Relaxed structures from a DFT study of a Si dangling bond (backed by three Si) near the interface of HfSiO4 on Si(001)

They can include metastable forms and reference structures, such as a clean host or a free molecule. Learned potentials proposed many of the starting structures, and made any amorphous part.

A reaction's end (H5Hf19O88Si123, net moment 1 μB), relaxed in r2SCAN:
235
Lattice="10.8885 0 0 0 10.8885 0 -1.2979 0.0441 32.6726" pbc="T T T"
O 9.244 1.438 0.137
O 1.203 3.945 0.062
O 3.59 6.822 0.065
Si 0.25 5.234 0.45
Si 4.825 5.781 0.429
Si 5.626 10.255 0.441
Si 8.103 2.511 0.626
Si 7.432 8.66 0.619
Si 10.35 0.357 0.683
Si 2.28 2.893 0.743
Si 2.551 7.933 0.72
Si 9.325 4.194 1.725
Si 6.478 1.25 1.759
Si 6.449 6.884 1.788
Si 3.841 9.54 1.847
Si 3.843 4.161 1.898
Si 9.188 9.58 1.877
Si 1.039 1.423 2.04
Si 1.101 6.737 2.054
Si 5.188 2.696 3.146
Si 7.885 5.5 3.083
Si 2.464 0.007 3.225
Si 10.556 8.183 3.217
Si 7.853 0.037 3.273
Si 10.576 2.857 3.283
Si 5.122 8.162 3.275
Si 2.502 5.439 3.379
Si 6.558 4.099 4.493
Si 3.802 1.397 4.572
Si 9.219 1.437 4.596
Si 9.186 6.83 4.56
Si 1.076 9.537 4.565
Si 6.496 9.545 4.615
Si 1.075 4.114 4.679
Si 3.817 6.84 4.691
Si 10.607 0.045 5.912
Si 7.871 2.781 5.95
Si 5.211 5.441 5.937
Si 5.14 0.036 5.955
Si 2.438 2.722 5.977
Si 10.57 5.501 5.956
Si 2.417 8.209 5.982
Si 7.858 8.181 5.96
Si 1.067 1.369 7.333
Si 6.51 1.406 7.298
Si 3.814 4.108 7.295
Si 9.232 4.128 7.33
Si 1.044 6.85 7.317
Si 6.523 6.813 7.342
Si 3.781 9.573 7.338
Si 9.243 9.566 7.277
Si 7.874 0.029 8.638
Si 2.434 5.478 8.635
Si 2.423 0.029 8.713
Si -0.295 2.752 8.681
Si 5.162 2.762 8.664
Si 7.882 5.471 8.716
Si -0.303 8.216 8.664
Si 5.144 8.19 8.686
Si 3.813 1.415 10.027
Si 9.204 1.385 10.023
Si 1.094 4.126 10.017
Si 3.761 6.829 10.038
Si 9.241 6.865 10.044
Si 6.531 9.561 10.03
Si 6.5 4.106 10.062
Si 1.052 9.54 10.054
Si -0.331 0.018 11.373
Si 5.172 0.052 11.377
Si 7.839 2.717 11.416
Si 2.479 2.792 11.381
Si -0.266 5.5 11.366
Si 5.129 5.483 11.403
Si 2.409 8.179 11.425
Si 7.872 8.2 11.422
Si 1.087 1.392 12.628
Si 9.234 4.132 12.664
Si 3.815 9.575 12.711
Si 6.475 1.371 12.841
Si 3.816 4.134 12.822
Si 1.054 6.819 12.818
Si 6.477 6.841 12.769
Si 9.218 9.571 12.798
Si -0.246 2.768 13.928
Si 2.424 0.054 13.999
Si 7.835 5.415 14.054
Si 5.15 8.26 14.137
Si 5.134 2.757 14.239
Si 2.447 5.482 14.195
Si -0.335 8.186 14.162
Si 7.834 10.882 14.204
Si 9.297 1.466 15.297
Si 1.04 4.045 15.419
Si 9.076 6.84 15.436
Si 1.13 9.582 15.4
Si 3.649 1.389 15.503
Si 3.817 6.892 15.537
Si 6.58 4.078 15.586
Si 6.503 9.516 15.672
Si -0.149 0.21 16.608
Si -0.511 5.315 16.582
Si 5.628 5.938 16.618
Si 8.344 2.98 16.809
Si 2.71 8.545 16.823
Si 4.881 10.799 16.819
Si 2 2.453 16.887
Si 7.316 7.59 16.883
O 9.348 4.218 17.25
O 0.882 1.286 17.376
O 3.834 9.648 17.519
H 9.959 10.35 17.624
O 0.316 6.187 17.673
O 5.353 0.818 18.107
O 8.202 2.065 18.123
O 2.052 8.223 18.287
O 2.377 2.979 18.37
O 7.629 7.625 18.49
H 6.686 5.243 18.889
H 7.124 4.77 19.274
Hf 0.576 7.158 19.319
O 3.151 0.637 19.622
Si 4.784 0.994 19.607
O -0.309 0.43 19.845
O 9.909 8.546 19.786
Hf 3.188 9.41 19.896
Hf 8.851 1.699 19.966
Hf 1.524 2.091 19.981
O 9.796 5.865 20.006
O -0.109 3.251 20.147
O 4.154 7.728 20.062
O 5.094 2.442 20.228
O 4.336 5.041 20.228
O 7.519 0.368 20.301
O 1.949 6.24 20.315
Hf 8.222 7.272 20.348
O 1.268 9.193 20.366
O 8.339 3.604 20.504
Si -0.232 9.823 20.523
O 5.203 10.532 20.471
Si 9.727 4.374 20.738
Si 3.522 6.365 20.716
Si 4.246 3.619 20.999
O 2.706 3.166 21.09
O 7.593 8.97 21.27
Si 6.622 10.35 21.441
O 7.036 6.221 21.668
O 1.388 0.941 21.89
O 9.34 1.644 22.114
O 3.174 9.754 22.055
O -0.63 9.892 22.085
O 9.988 4.727 22.306
O 3.633 6.576 22.297
O 9.29 7.347 22.339
O 4.905 3.881 22.493
O 5.737 9.237 22.608
Si 2.669 0.288 22.717
O 6.917 0.56 22.651
O 3.838 1.347 22.916
Si 8.021 1.658 23.126
Si 9.666 6.032 23.224
Hf 7.348 7.992 23.193
Hf -0.179 0.387 23.323
Hf 6.553 5.033 23.334
Hf 4.135 8.184 23.33
O 7.337 3.1 23.373
O 5.737 6.959 23.91
O 2.087 7.989 24.024
O 8.254 5.887 24.056
O 1.857 10.894 24.107
Hf 4.576 2.676 24.193
O 0.04 6.195 24.194
O 8.905 0.985 24.357
O 7.851 9.128 24.659
Si 1.349 6.816 24.886
O 5.678 1.301 25.015
O -0.228 10.015 24.965
O 5.62 4.378 25.168
O 2.445 5.656 25.205
O 3.98 9.209 25.169
O 3.013 3.105 25.325
Hf 1.753 9.429 25.732
Hf 8.865 10.31 25.8
Si 2.53 4.382 26.203
O 0.979 7.673 26.21
Si 5.915 1.095 26.578
Si 4.537 9.267 26.694
O 7.45 0.672 26.916
O -1.051 1.172 26.949
O 1.07 4.272 26.928
O 5.665 8.167 27.069
O 5.062 10.731 27.086
Hf 5.713 4.42 27.212
O 1.211 10.625 27.225
O 5.634 2.491 27.305
O 3.589 4.604 27.443
O 8.982 9.161 27.407
O 3.168 9.096 27.527
O 7.629 4.719 27.732
Si 0.212 0.774 27.82
O 1.135 2.015 28.395
O 5.188 6.144 28.642
Si 5.805 7.649 28.627
Hf 8.41 1.097 28.676
Hf 0.603 4.096 28.775
O 9.572 3.209 28.881
Si 8.476 8.888 28.908
Si 8.651 4.602 28.982
O 7.387 7.674 29.008
O 3.541 0.845 29.061
O -0.918 5.613 29.055
O -0.588 0.302 29.184
O 5.255 3.808 29.54
O 7.842 10.266 29.464
Si 2.313 1.696 29.577
O 1.624 5.718 29.634
O 4.91 8.566 29.592
Hf 3.682 5.045 29.696
Hf 3.351 9.777 29.663
O 7.178 2.075 29.784
O -1.082 8.51 29.823
O 2.411 3.31 29.891
O 1.618 8.775 29.926
O 7.728 4.554 30.326
Si 6.552 3.402 30.426
Hf 0.184 7.019 30.395
O 1.578 0.673 30.609
Hf 0.197 10.104 30.742
O 3.978 5.391 31.585
O 3.849 10.265 31.562
O -0.948 6.105 31.717
H 6.559 8.301 31.922
O 6.112 3.198 31.959
O -1.045 10.799 32.041
O 0.401 8.431 32.058
H 1.688 2.232 32.327

A reaction's end (H5Hf19O88Si123, net moment 1 μB), relaxed in r2SCAN:
235
Lattice="10.8885 0 0 0 10.8885 0 -1.2979 0.0441 32.6726" pbc="T T T"
O 9.246 1.439 0.137
O 1.204 3.947 0.061
O 3.591 6.824 0.065
Si 4.825 5.782 0.431
Si 5.627 10.255 0.439
Si 0.25 5.234 0.45
Si 8.104 2.51 0.627
Si 7.434 8.661 0.617
Si 10.35 0.357 0.683
Si 2.281 2.894 0.742
Si 2.55 7.934 0.719
Si 9.326 4.193 1.726
Si 6.48 1.249 1.759
Si 6.451 6.884 1.787
Si 3.842 9.54 1.847
Si 3.845 4.161 1.898
Si 9.19 9.58 1.876
Si 1.042 1.423 2.038
Si 1.103 6.737 2.055
Si 5.191 2.696 3.145
Si 7.888 5.501 3.083
Si 2.467 0.008 3.224
Si 10.558 8.184 3.217
Si 7.855 0.036 3.273
Si 10.579 2.857 3.283
Si 5.124 8.162 3.274
Si 2.505 5.439 3.38
Si 6.562 4.099 4.493
Si 3.805 1.397 4.571
Si 9.223 1.437 4.595
Si 9.19 6.829 4.56
Si 1.08 9.537 4.564
Si 6.499 9.544 4.615
Si 1.078 4.113 4.679
Si 3.822 6.839 4.691
Si 10.612 0.045 5.912
Si 7.877 2.781 5.949
Si 5.216 5.441 5.938
Si 5.145 0.036 5.955
Si 2.442 2.722 5.977
Si 10.575 5.501 5.955
Si 2.423 8.209 5.982
Si 7.862 8.181 5.96
Si 1.073 1.369 7.333
Si 6.516 1.406 7.296
Si 3.82 4.107 7.295
Si 9.238 4.127 7.33
Si 1.051 6.849 7.316
Si 6.529 6.813 7.343
Si 3.788 9.573 7.338
Si 9.248 9.565 7.276
Si 7.881 0.029 8.636
Si 2.44 5.478 8.635
Si 2.43 0.029 8.713
Si -0.287 2.752 8.681
Si 5.169 2.761 8.664
Si 7.89 5.471 8.716
Si -0.295 8.217 8.663
Si 5.151 8.191 8.686
Si 3.822 1.413 10.029
Si 9.212 1.384 10.022
Si 1.103 4.125 10.018
Si 3.769 6.828 10.037
Si 9.252 6.864 10.043
Si 6.54 9.562 10.029
Si 6.507 4.106 10.061
Si 1.06 9.54 10.054
Si -0.32 0.02 11.373
Si 5.182 0.051 11.38
Si 7.847 2.716 11.414
Si 2.491 2.793 11.383
Si -0.254 5.501 11.368
Si 5.137 5.484 11.403
Si 2.417 8.178 11.425
Si 7.885 8.203 11.418
Si 1.1 1.392 12.628
Si 9.244 4.13 12.66
Si 3.825 9.571 12.712
Si 6.485 1.373 12.842
Si 3.827 4.135 12.826
Si 1.069 6.818 12.822
Si 6.491 6.844 12.761
Si 9.23 9.572 12.797
Si -0.232 2.771 13.927
Si 2.438 0.054 14.002
Si 7.851 5.416 14.042
Si 5.163 8.261 14.132
Si 5.151 2.763 14.243
Si 2.468 5.488 14.205
Si -0.321 8.189 14.161
Si 7.848 10.884 14.202
Si 9.316 1.465 15.294
Si 1.051 4.051 15.419
Si 9.087 6.841 15.428
Si 1.15 9.578 15.404
Si 3.662 1.394 15.505
Si 3.858 6.887 15.548
Si 6.602 4.093 15.582
Si 6.515 9.519 15.668
Si -0.134 0.207 16.607
Si -0.502 5.319 16.582
Si 5.635 5.907 16.716
Si 8.358 2.982 16.798
Si 2.736 8.539 16.824
Si 4.893 10.804 16.822
Si 2.008 2.456 16.889
Si 7.327 7.59 16.874
O 9.36 4.219 17.253
O 0.893 1.286 17.38
O 3.85 9.65 17.523
H 9.972 10.346 17.62
O 0.32 6.199 17.67
O 5.355 0.829 18.111
O 8.204 2.056 18.104
H 5.255 5.562 18.11
O 2.075 8.218 18.288
O 2.379 2.988 18.372
O 7.641 7.64 18.481
Hf 0.582 7.168 19.32
H 7.279 5.309 19.494
O 3.147 0.641 19.62
Si 4.78 0.999 19.608
O -0.324 0.436 19.839
O 9.906 8.546 19.783
Hf 3.191 9.412 19.897
Hf 8.837 1.707 19.955
Hf 1.517 2.092 19.977
O 9.826 5.877 20.013
O -0.121 3.248 20.148
O 4.157 7.73 20.084
O 5.088 2.443 20.24
O 7.509 0.373 20.295
O 4.339 5.042 20.255
O 1.951 6.246 20.321
Hf 8.22 7.257 20.343
O 8.32 3.638 20.45
O 1.263 9.208 20.351
Si -0.242 9.829 20.515
O 5.196 10.532 20.467
Si 9.72 4.382 20.725
Si 3.52 6.368 20.735
Si 4.238 3.616 21.016
O 2.696 3.167 21.091
O 7.581 8.966 21.26
Si 6.617 10.348 21.434
O 7.019 6.226 21.691
O 1.379 0.944 21.885
O 9.322 1.66 22.102
O 3.165 9.758 22.054
O -0.639 9.898 22.077
O 9.956 4.717 22.301
O 3.624 6.573 22.315
O 9.278 7.342 22.339
O 4.891 3.879 22.51
O 6.909 0.559 22.645
O 5.729 9.239 22.607
Si 2.659 0.292 22.714
O 3.827 1.351 22.919
Si 8.008 1.662 23.119
Si 9.653 6.025 23.223
Hf 7.339 7.996 23.188
Hf -0.19 0.393 23.316
Hf 4.129 8.189 23.334
O 7.32 3.1 23.372
Hf 6.541 5.037 23.353
O 5.73 6.968 23.923
O 2.078 7.993 24.022
O 8.248 5.883 24.066
O 1.845 10.899 24.102
Hf 4.566 2.673 24.203
O 0.041 6.184 24.177
O 8.897 0.99 24.348
O 7.846 9.132 24.655
Si 1.339 6.816 24.881
O 5.667 1.292 25.019
O -0.237 10.021 24.957
O 5.611 4.377 25.179
O 2.439 5.662 25.21
O 3.969 9.215 25.17
O 3.003 3.108 25.331
Hf 1.74 9.431 25.726
Hf 8.856 10.315 25.795
Si 2.522 4.387 26.207
O 0.96 7.676 26.201
Si 5.906 1.09 26.583
Si 4.526 9.264 26.696
O 7.444 0.676 26.916
O -1.056 1.178 26.946
O 1.062 4.278 26.931
O 5.652 8.16 27.066
O 5.06 10.724 27.094
Hf 5.706 4.417 27.222
O 1.207 10.632 27.217
O 5.621 2.487 27.307
O 3.581 4.608 27.448
O 8.978 9.167 27.403
O 3.157 9.094 27.528
O 7.624 4.715 27.736
Si 0.208 0.779 27.815
O 1.131 2.018 28.394
O 5.185 6.143 28.648
Si 5.799 7.649 28.625
Hf 8.407 1.099 28.674
Hf 0.599 4.097 28.778
O 9.569 3.209 28.885
Si 8.472 8.89 28.904
Si 8.647 4.602 28.985
O 7.384 7.677 29.001
O 3.537 0.847 29.059
O -0.923 5.614 29.057
O -0.59 0.303 29.18
O 5.251 3.808 29.542
O 7.84 10.268 29.464
Si 2.31 1.698 29.576
O 1.62 5.72 29.637
O 4.907 8.568 29.59
Hf 3.677 5.046 29.699
Hf 3.348 9.779 29.662
O 7.175 2.076 29.783
O -1.085 8.51 29.819
O 2.407 3.311 29.893
O 1.615 8.776 29.926
O 7.724 4.554 30.329
Si 6.549 3.402 30.427
Hf 0.179 7.021 30.395
O 1.574 0.674 30.608
Hf 0.194 10.105 30.738
O 3.978 5.391 31.587
O 3.848 10.267 31.561
O -0.95 6.106 31.718
H 6.562 8.3 31.921
O 6.11 3.197 31.961
O -1.045 10.799 32.04
O 0.4 8.432 32.058
H 1.689 2.234 32.326

A reaction's end (H5Hf19O88Si123, net moment 1 μB), relaxed in r2SCAN:
235
Lattice="10.8885 0 0 0 10.8885 0 -1.2979 0.0441 32.6726" pbc="T T T"
O 9.25 1.439 0.137
O 1.21 3.946 0.059
O 3.597 6.824 0.066
Si 4.831 5.781 0.43
Si 5.632 10.255 0.438
Si 0.255 5.232 0.45
Si 8.108 2.511 0.628
Si 7.438 8.66 0.616
Si 10.354 0.357 0.683
Si 2.286 2.893 0.741
Si 2.555 7.933 0.72
Si 9.332 4.193 1.726
Si 6.484 1.248 1.759
Si 6.456 6.884 1.786
Si 3.847 9.54 1.846
Si 3.85 4.16 1.897
Si 9.194 9.579 1.875
Si 1.046 1.423 2.038
Si 1.108 6.736 2.054
Si 5.196 2.696 3.144
Si 7.893 5.501 3.082
Si 2.472 0.008 3.223
Si 10.563 8.183 3.215
Si 7.86 0.036 3.272
Si 10.584 2.857 3.283
Si 5.13 8.162 3.273
Si 2.51 5.438 3.379
Si 6.567 4.098 4.491
Si 3.811 1.397 4.571
Si 9.228 1.436 4.594
Si 9.195 6.829 4.559
Si 1.085 9.536 4.562
Si 6.504 9.544 4.614
Si 1.084 4.113 4.679
Si 3.826 6.839 4.69
Si 10.617 0.044 5.91
Si 7.881 2.781 5.947
Si 5.222 5.441 5.934
Si 5.15 0.036 5.954
Si 2.447 2.721 5.976
Si 10.58 5.501 5.955
Si 2.427 8.209 5.98
Si 7.867 8.181 5.959
Si 1.077 1.367 7.33
Si 6.521 1.406 7.295
Si 3.826 4.107 7.292
Si 9.242 4.127 7.328
Si 1.056 6.849 7.315
Si 6.533 6.812 7.34
Si 3.792 9.572 7.337
Si 9.254 9.566 7.275
Si 7.886 0.029 8.635
Si 2.448 5.479 8.632
Si 2.433 0.028 8.711
Si -0.284 2.751 8.678
Si 5.174 2.761 8.662
Si 7.894 5.47 8.714
Si -0.29 8.216 8.662
Si 5.155 8.19 8.684
Si 3.825 1.413 10.024
Si 9.216 1.383 10.022
Si 1.11 4.124 10.01
Si 3.774 6.829 10.037
Si 9.254 6.864 10.041
Si 6.543 9.562 10.026
Si 6.511 4.106 10.06
Si 1.065 9.538 10.055
Si -0.317 0.017 11.373
Si 5.184 0.05 11.375
Si 7.849 2.715 11.413
Si 2.493 2.791 11.377
Si -0.247 5.499 11.356
Si 5.143 5.484 11.403
Si 2.425 8.179 11.427
Si 7.884 8.202 11.416
Si 1.106 1.389 12.626
Si 9.254 4.13 12.649
Si 3.833 9.574 12.715
Si 6.484 1.37 12.839
Si 3.83 4.132 12.82
Si 1.071 6.814 12.813
Si 6.493 6.845 12.765
Si 9.23 9.569 12.796
Si -0.235 2.764 13.918
Si 2.445 0.057 14.004
Si 7.865 5.423 14.033
Si 5.168 8.256 14.146
Si 5.147 2.758 14.24
Si 2.462 5.478 14.196
Si -0.318 8.181 14.153
Si 7.841 10.878 14.201
Si 9.308 1.46 15.285
Si 1.045 4.041 15.41
Si 9.097 6.84 15.431
Si 1.147 9.574 15.389
Si 3.661 1.394 15.518
Si 3.834 6.884 15.544
Si 6.615 4.092 15.552
Si 6.519 9.517 15.684
Si -0.15 0.189 16.591
Si -0.5 5.31 16.58
Si 5.674 5.948 16.595
Si 8.357 2.976 16.795
Si 2.719 8.539 16.823
Si 4.891 10.796 16.832
Si 1.98 2.442 16.885
Si 7.342 7.585 16.884
O 9.361 4.21 17.248
O 0.879 1.261 17.359
O 3.839 9.643 17.522
H 9.958 10.329 17.607
O 0.322 6.182 17.675
H 5.152 3.285 17.756
H 4.506 3.607 17.927
O 5.362 0.792 18.135
O 8.193 2.053 18.102
O 2.051 8.225 18.286
O 2.31 2.989 18.373
O 7.634 7.556 18.5
Hf 0.574 7.161 19.317
O 3.141 0.642 19.624
Si 4.777 0.985 19.627
O -0.324 0.446 19.842
O 9.905 8.56 19.78
Hf 3.183 9.412 19.895
Hf 8.823 1.719 19.959
Hf 1.499 2.095 19.996
O 9.8 5.881 20.012
O 4.151 7.728 20.062
O -0.135 3.254 20.16
O 4.34 5.033 20.232
O 7.493 0.385 20.307
O 5.088 2.42 20.276
O 1.95 6.24 20.305
Hf 8.232 7.29 20.367
O 1.261 9.208 20.359
O 8.303 3.634 20.453
Si -0.239 9.838 20.516
O 5.187 10.52 20.487
Si 9.694 4.385 20.728
Si 3.523 6.362 20.712
Si 4.237 3.615 21.015
O 2.694 3.172 21.092
O 7.591 8.985 21.281
Si 6.611 10.356 21.451
O 7.036 6.222 21.661
O 1.378 0.944 21.897
O 9.321 1.656 22.108
O 3.162 9.755 22.059
O -0.639 9.902 22.078
O 9.939 4.726 22.303
O 3.625 6.574 22.293
O 9.286 7.357 22.353
O 4.887 3.889 22.509
O 5.728 9.236 22.616
Si 2.659 0.288 22.723
O 6.904 0.562 22.662
O 3.826 1.349 22.927
Si 8.01 1.664 23.126
Si 9.65 6.032 23.229
Hf 7.338 7.998 23.204
Hf -0.191 0.391 23.322
Hf 6.543 5.037 23.332
Hf 4.122 8.182 23.328
O 7.324 3.105 23.371
O 5.726 6.957 23.908
O 2.074 7.984 24.021
O 8.239 5.9 24.063
O 1.844 10.893 24.11
Hf 4.569 2.677 24.203
O 0.036 6.176 24.187
O 8.897 0.994 24.357
O 7.833 9.137 24.669
Si 1.338 6.81 24.883
O 5.675 1.301 25.02
O -0.242 10.015 24.96
O 5.617 4.378 25.172
O 2.439 5.656 25.209
O 3.967 9.205 25.168
O 3.006 3.105 25.333
Hf 1.741 9.425 25.73
Hf 8.856 10.318 25.802
Si 2.524 4.384 26.208
O 0.962 7.67 26.204
Si 5.907 1.094 26.583
Si 4.527 9.263 26.692
O 7.443 0.678 26.924
O 1.064 4.275 26.933
O -1.056 1.176 26.95
O 5.655 8.161 27.065
O 5.058 10.725 27.084
Hf 5.709 4.419 27.215
O 1.204 10.626 27.22
O 5.62 2.49 27.308
O 3.585 4.609 27.446
O 8.979 9.169 27.408
O 3.159 9.093 27.526
O 7.627 4.714 27.734
Si 0.208 0.775 27.819
O 1.133 2.015 28.394
O 5.188 6.142 28.644
Si 5.802 7.649 28.623
Hf 8.408 1.098 28.681
Hf 0.6 4.095 28.78
O 9.57 3.207 28.887
Si 8.473 8.89 28.908
Si 8.648 4.601 28.985
O 7.385 7.676 29.002
O 3.54 0.845 29.056
O -0.921 5.612 29.056
O -0.589 0.302 29.185
O 5.252 3.808 29.544
O 7.841 10.267 29.469
Si 2.313 1.696 29.575
O 1.621 5.717 29.638
O 4.908 8.566 29.588
Hf 3.68 5.046 29.698
Hf 3.35 9.778 29.663
O 7.175 2.076 29.787
O -1.084 8.51 29.823
O 2.41 3.309 29.891
O 1.617 8.774 29.925
O 7.724 4.555 30.328
Si 6.55 3.403 30.429
Hf 0.181 7.019 30.395
O 1.58 0.67 30.606
Hf 0.198 10.103 30.74
O 3.981 5.392 31.586
O 3.852 10.266 31.56
O -0.948 6.105 31.718
H 6.565 8.3 31.92
O 6.113 3.199 31.963
O -1.041 10.799 32.041
O 0.404 8.43 32.058
H 1.693 2.232 32.324

A reaction's end (H5Hf19O88Si123, net moment 1 μB), relaxed in r2SCAN:
235
Lattice="10.8885 0 0 0 10.8885 0 -1.2979 0.0441 32.6726" pbc="T T T"
O 9.252 1.438 0.136
O 1.211 3.944 0.061
O 3.599 6.824 0.067
Si 4.832 5.78 0.43
Si 5.632 10.252 0.44
Si 0.257 5.23 0.452
Si 8.11 2.509 0.628
Si 7.439 8.658 0.617
Si 10.356 0.356 0.685
Si 2.287 2.891 0.743
Si 2.556 7.932 0.72
Si 9.334 4.189 1.729
Si 6.487 1.246 1.759
Si 6.458 6.881 1.788
Si 3.849 9.537 1.849
Si 3.852 4.158 1.898
Si 9.196 9.577 1.876
Si 1.048 1.42 2.041
Si 1.11 6.733 2.055
Si 5.198 2.693 3.145
Si 7.895 5.497 3.085
Si 2.474 0.005 3.227
Si 10.566 8.181 3.216
Si 7.862 0.034 3.273
Si 10.587 2.854 3.286
Si 5.132 8.158 3.277
Si 2.513 5.436 3.379
Si 6.569 4.093 4.495
Si 3.814 1.394 4.573
Si 9.231 1.432 4.598
Si 9.2 6.827 4.561
Si 1.088 9.531 4.566
Si 6.508 9.542 4.616
Si 1.088 4.11 4.681
Si 3.829 6.833 4.693
Si 10.62 0.039 5.914
Si 5.222 5.433 5.941
Si 5.154 0.033 5.957
Si 2.452 2.718 5.979
Si 7.885 2.776 5.951
Si 10.584 5.498 5.957
Si 2.431 8.204 5.984
Si 7.873 8.179 5.96
Si 1.082 1.363 7.33
Si 6.525 1.401 7.301
Si 3.827 4.099 7.304
Si 9.247 4.123 7.33
Si 1.061 6.844 7.321
Si 6.539 6.807 7.336
Si 3.797 9.567 7.339
Si 9.259 9.56 7.282
Si 7.89 0.025 8.642
Si 2.447 5.472 8.644
Si 2.439 0.025 8.711
Si -0.276 2.746 8.678
Si 5.179 2.752 8.674
Si 7.897 5.469 8.712
Si -0.283 8.211 8.67
Si 5.164 8.181 8.682
Si 3.831 1.398 10.037
Si 9.225 1.383 10.023
Si 1.106 4.116 10.024
Si 3.787 6.822 10.039
Si 9.258 6.856 10.045
Si 6.549 9.549 10.029
Si 6.518 4.108 10.062
Si 1.077 9.535 10.058
Si -0.308 0.015 11.372
Si 5.185 0.02 11.385
Si 7.859 2.72 11.411
Si 2.504 2.788 11.384
Si -0.262 5.486 11.373
Si 5.151 5.48 11.414
Si 2.442 8.174 11.425
Si 7.895 8.196 11.423
Si 1.113 1.386 12.627
Si 9.234 4.13 12.69
Si 3.849 9.54 12.749
Si 6.492 1.363 12.811
Si 3.839 4.128 12.832
Si 1.083 6.806 12.795
Si 6.505 6.842 12.778
Si 9.243 9.568 12.796
Si -0.216 2.769 13.925
Si 2.453 0.049 14.003
Si 7.842 5.43 14.088
Si -0.283 8.184 14.136
Si 5.173 2.736 14.225
Si 2.471 5.496 14.195
Si 5.203 8.232 14.194
Si 7.861 10.902 14.181
Si 9.33 1.461 15.284
Si 1.071 4.043 15.414
Si 9.149 6.842 15.424
Si 1.167 9.567 15.395
Si 3.674 1.389 15.504
Si 6.597 4.062 15.593
Si 3.864 6.855 15.583
Si 6.549 9.564 15.682
Si -0.133 0.185 16.59
Si -0.478 5.298 16.589
Si 8.368 2.967 16.792
Si 7.497 7.728 16.842
Si 2.74 8.528 16.829
Si 4.893 10.805 16.833
Si 2.008 2.441 16.888
Si 5.085 5.316 16.869
O 9.365 4.21 17.245
O 0.897 1.262 17.349
H 4.059 4.325 17.304
O 3.856 9.642 17.529
H 9.98 10.333 17.616
O 0.341 6.169 17.687
O 5.341 0.836 18.12
O 8.214 2.04 18.096
H 5.662 5.901 18.1
O 2.062 8.226 18.292
O 2.333 2.965 18.386
O 7.63 7.559 18.46
Hf 0.568 7.173 19.318
O 3.129 0.644 19.628
Si 4.76 1.006 19.615
O -0.325 0.455 19.842
O 9.891 8.569 19.768
Hf 3.175 9.419 19.897
Hf 8.824 1.726 19.958
Hf 1.49 2.096 19.997
O 9.785 5.889 19.997
O -0.142 3.263 20.145
O 4.138 7.737 20.1
O 5.065 2.453 20.237
O 4.308 5.049 20.249
O 7.495 0.389 20.299
O 1.925 6.261 20.336
O 8.297 3.64 20.447
Hf 8.217 7.291 20.354
O 1.25 9.214 20.355
Si -0.25 9.845 20.512
O 5.183 10.543 20.476
Si 9.688 4.393 20.714
Si 3.498 6.373 20.743
Si 4.216 3.625 21.013
O 2.676 3.174 21.106
O 7.574 8.987 21.26
Si 6.605 10.367 21.439
O 7.025 6.227 21.643
O 1.369 0.946 21.9
O 9.322 1.665 22.109
O 3.155 9.761 22.059
O -0.652 9.907 22.073
O 9.941 4.736 22.287
O 3.608 6.568 22.324
O 9.275 7.363 22.328
O 4.885 3.886 22.502
O 5.724 9.249 22.609
Si 2.653 0.295 22.724
O 6.901 0.573 22.652
O 3.822 1.353 22.923
Si 8.007 1.672 23.123
Si 9.646 6.042 23.21
Hf 7.332 8.007 23.191
Hf -0.198 0.394 23.32
Hf 6.535 5.043 23.324
Hf 4.118 8.195 23.326
O 7.324 3.115 23.368
O 5.726 6.967 23.899
O 8.234 5.91 24.044
O 2.068 7.997 24.021
O 1.84 10.9 24.113
Hf 4.565 2.682 24.2
O 0.028 6.196 24.172
O 8.89 0.997 24.355
O 7.833 9.141 24.658
Si 1.33 6.819 24.877
O 5.674 1.307 25.015
O -0.246 10.019 24.959
O 5.614 4.387 25.165
O 2.426 5.66 25.203
O 3.967 9.208 25.166
O 3.003 3.112 25.33
Hf 1.737 9.429 25.73
Hf 8.851 10.321 25.799
Si 2.519 4.39 26.204
O 0.954 7.674 26.201
Si 5.903 1.099 26.579
Si 4.525 9.267 26.691
O 7.438 0.681 26.922
O 1.06 4.277 26.932
O -1.061 1.176 26.95
O 5.654 8.167 27.066
O 5.052 10.732 27.079
Hf 5.705 4.425 27.21
O 1.197 10.624 27.224
O 5.614 2.496 27.302
O 3.581 4.616 27.441
O 8.974 9.17 27.406
O 3.156 9.096 27.523
O 7.623 4.717 27.731
Si 0.203 0.776 27.82
O 1.129 2.016 28.393
O 5.186 6.144 28.642
Si 5.8 7.651 28.623
Hf 8.403 1.099 28.68
Hf 0.596 4.096 28.779
O 9.565 3.209 28.884
Si 8.47 8.891 28.907
Si 8.644 4.603 28.982
O 7.383 7.677 29.002
O 3.539 0.846 29.057
O -0.925 5.614 29.054
O -0.594 0.305 29.186
O 5.248 3.809 29.543
O 7.837 10.267 29.468
Si 2.311 1.697 29.573
O 1.618 5.718 29.637
O 4.906 8.568 29.588
Hf 3.678 5.048 29.696
Hf 3.348 9.779 29.664
O 7.17 2.078 29.785
O -1.087 8.511 29.821
O 2.407 3.31 29.889
O 1.616 8.774 29.924
O 7.721 4.557 30.325
Si 6.546 3.405 30.428
Hf 0.178 7.019 30.395
O 1.578 0.67 30.604
Hf 0.196 10.103 30.739
O 3.98 5.391 31.584
O 3.85 10.265 31.562
O -0.948 6.102 31.718
H 6.567 8.298 31.921
O 6.114 3.199 31.963
O -1.039 10.798 32.044
O 0.404 8.429 32.058
H 1.695 2.23 32.326
